Relaxed structures: P21/m HfSe3(001) on Pnma SrTa2O6(100)

2 cells of HfSe3(001) on 1 of SrTa2O6(100), with [100] along [001]; the film is strained by +4.3% and +2.4% in the plane and −1.1% along its normal. The learned potential PET-MAD placed the film on the substrate, for up to three pairs of terminations. DFT then relaxed up to 6 Å on each side of the interface, with the rest of the substrate held and the rest of the film rigid, and the same atoms of each slab alone.

The interface (12 Hf, 48 O, 36 Se, 8 Sr and 16 Ta atoms), relaxed in r2SCAN+rVV10:
120
Lattice="5.6083 0 0 0 7.6219 0 0 0 64" pbc="T T F"
O 3.246 0.171 7.6
O 3.256 3.652 7.604
Sr 4.843 1.908 7.993
O 1.987 5.719 9.047
Ta 2.438 3.85 9.193
Ta 2.435 7.589 9.192
O 0.524 0.361 9.573
O 2.75 1.909 9.557
O 0.526 3.454 9.572
O 3.594 4.256 10.666
O 3.592 7.184 10.665
Ta 5.375 0.009 11.33
Ta 5.375 3.795 11.33
O 0.252 5.718 11.323
O 4.867 1.907 11.501
Sr 2.585 5.718 12.53
O 1.221 0.266 12.629
O 1.223 3.549 12.628
O 4.384 4.075 13.165
O 4.384 7.357 13.165
Sr 3.018 1.905 13.335
O 0.789 5.716 14.329
O 5.426 1.905 14.517
Ta 0.212 3.841 14.468
Ta 0.212 7.592 14.468
O 2.023 0.383 15.241
O 2.023 3.428 15.241
O 4.827 4.194 16.061
O 4.827 7.239 16.061
Ta 3.016 0.03 16.834
Ta 3.016 3.781 16.834
O 2.621 5.716 16.786
O 3.594 1.905 16.973
Sr 0.214 5.716 17.967
O 1.58 0.264 18.137
O 1.58 3.547 18.137
O 4.028 4.075 18.668
O 4.028 7.357 18.668
Sr 5.394 1.905 18.837
O 2.015 5.716 19.831
O 2.987 1.905 20.019
Ta 2.592 3.841 19.97
Ta 2.592 7.592 19.97
O 0.781 0.383 20.743
O 0.781 3.428 20.743
O 3.586 4.194 21.564
O 3.586 7.239 21.564
Ta 5.396 0.03 22.337
Ta 5.396 3.781 22.337
O 0.183 5.716 22.288
O 4.819 1.905 22.475
Sr 2.59 5.716 23.469
O 1.224 0.264 23.639
O 1.224 3.547 23.639
O 4.391 4.08 24.182
O 4.391 7.35 24.181
Sr 3.025 1.904 24.256
O 0.761 5.714 25.323
O 5.362 1.903 25.49
Ta 0.234 3.828 25.477
Ta 0.233 7.609 25.477
O 2.032 0.446 26.144
O 2.031 3.352 26.141
O 5.067 4.165 27.214
O 5.068 7.257 27.214
O 2.858 5.708 27.322
Ta 3.153 0.047 27.628
Ta 3.15 3.746 27.626
O 3.667 1.897 27.814
Sr 0.727 5.709 28.832
O 2.257 3.883 29.18
O 2.271 7.523 29.189
Se 4.552 1.824 31.646
Se 4.529 5.635 31.654
Se 2.205 1.827 31.782
Se 2.183 5.639 31.873
Hf 3.422 3.694 33.327
Hf 3.422 7.578 33.327
Se 0.605 3.72 34.252
Se 0.605 7.545 34.252
Se 3.419 1.825 35.278
Se 3.428 5.635 35.252
Hf 0.607 1.821 36.186
Hf 0.607 5.632 36.186
Se 1.776 3.667 37.797
Se 5.04 3.794 37.783
Se 1.776 7.478 37.797
Se 5.04 7.604 37.783
Se 0.268 1.749 41.046
Se 3.533 1.896 41.018
Se 0.268 5.56 41.046
Se 3.533 5.707 41.018
Hf 4.696 3.728 42.64
Hf 4.696 7.539 42.64
Se 1.892 3.73 43.567
Se 1.892 7.541 43.567
Se 4.693 1.821 44.569
Se 4.693 5.632 44.569
Hf 1.891 1.821 45.498
Hf 1.891 5.632 45.498
Se 3.061 3.667 47.109
Se 0.716 3.794 47.095
Se 3.061 7.478 47.109
Se 0.716 7.604 47.095
Se 4.817 1.896 50.33
Se 4.817 5.707 50.33
Se 1.552 1.749 50.358
Se 1.552 5.56 50.358
Hf 0.372 3.728 51.952
Hf 0.372 7.539 51.952
Se 3.175 3.73 52.885
Se 3.175 7.541 52.885
Se 0.364 1.821 53.882
Se 0.364 5.632 53.882
Hf 3.179 1.824 54.822
Hf 3.179 5.635 54.822
Se 2.003 3.72 56.416
Se 4.354 3.739 56.416
Se 2.003 7.531 56.416
Se 4.354 7.55 56.416

The strained slab of P21/m HfSe3(001) alone (12 Hf and 36 Se atoms), relaxed in r2SCAN+rVV10:
48
Lattice="5.6083 0 0 0 7.6219 0 0 0 38.4" pbc="T T F"
Se 2.251 1.794 6.864
Se 4.607 1.79 6.863
Se 2.251 5.605 6.864
Se 4.607 5.601 6.863
Hf 3.429 3.698 8.456
Hf 3.429 7.509 8.456
Se 0.626 3.698 9.385
Se 0.626 7.509 9.385
Se 3.429 1.792 10.392
Se 3.429 5.603 10.392
Hf 0.626 1.791 11.318
Hf 0.626 5.602 11.318
Se 1.795 3.637 12.929
Se 5.059 3.764 12.915
Se 1.795 7.448 12.929
Se 5.059 7.574 12.915
Se 0.286 1.719 16.178
Se 3.551 1.866 16.15
Se 0.286 5.53 16.178
Se 3.551 5.677 16.15
Hf 4.714 3.698 17.771
Hf 4.714 7.509 17.771
Se 1.911 3.7 18.698
Se 1.911 7.511 18.698
Se 4.711 1.791 19.701
Se 4.711 5.602 19.701
Hf 1.91 1.791 20.63
Hf 1.91 5.602 20.63
Se 3.079 3.637 22.241
Se 0.734 3.764 22.227
Se 3.079 7.448 22.241
Se 0.734 7.574 22.227
Se 1.57 1.719 25.49
Se 4.835 1.866 25.462
Se 1.57 5.53 25.49
Se 4.835 5.677 25.462
Hf 0.39 3.698 27.084
Hf 0.39 7.509 27.084
Se 3.193 3.7 28.017
Se 3.193 7.511 28.017
Se 0.382 1.791 29.014
Se 0.382 5.602 29.014
Hf 3.197 1.794 29.954
Hf 3.197 5.605 29.954
Se 2.021 3.69 31.548
Se 4.372 3.709 31.547
Se 2.021 7.501 31.548
Se 4.372 7.52 31.547
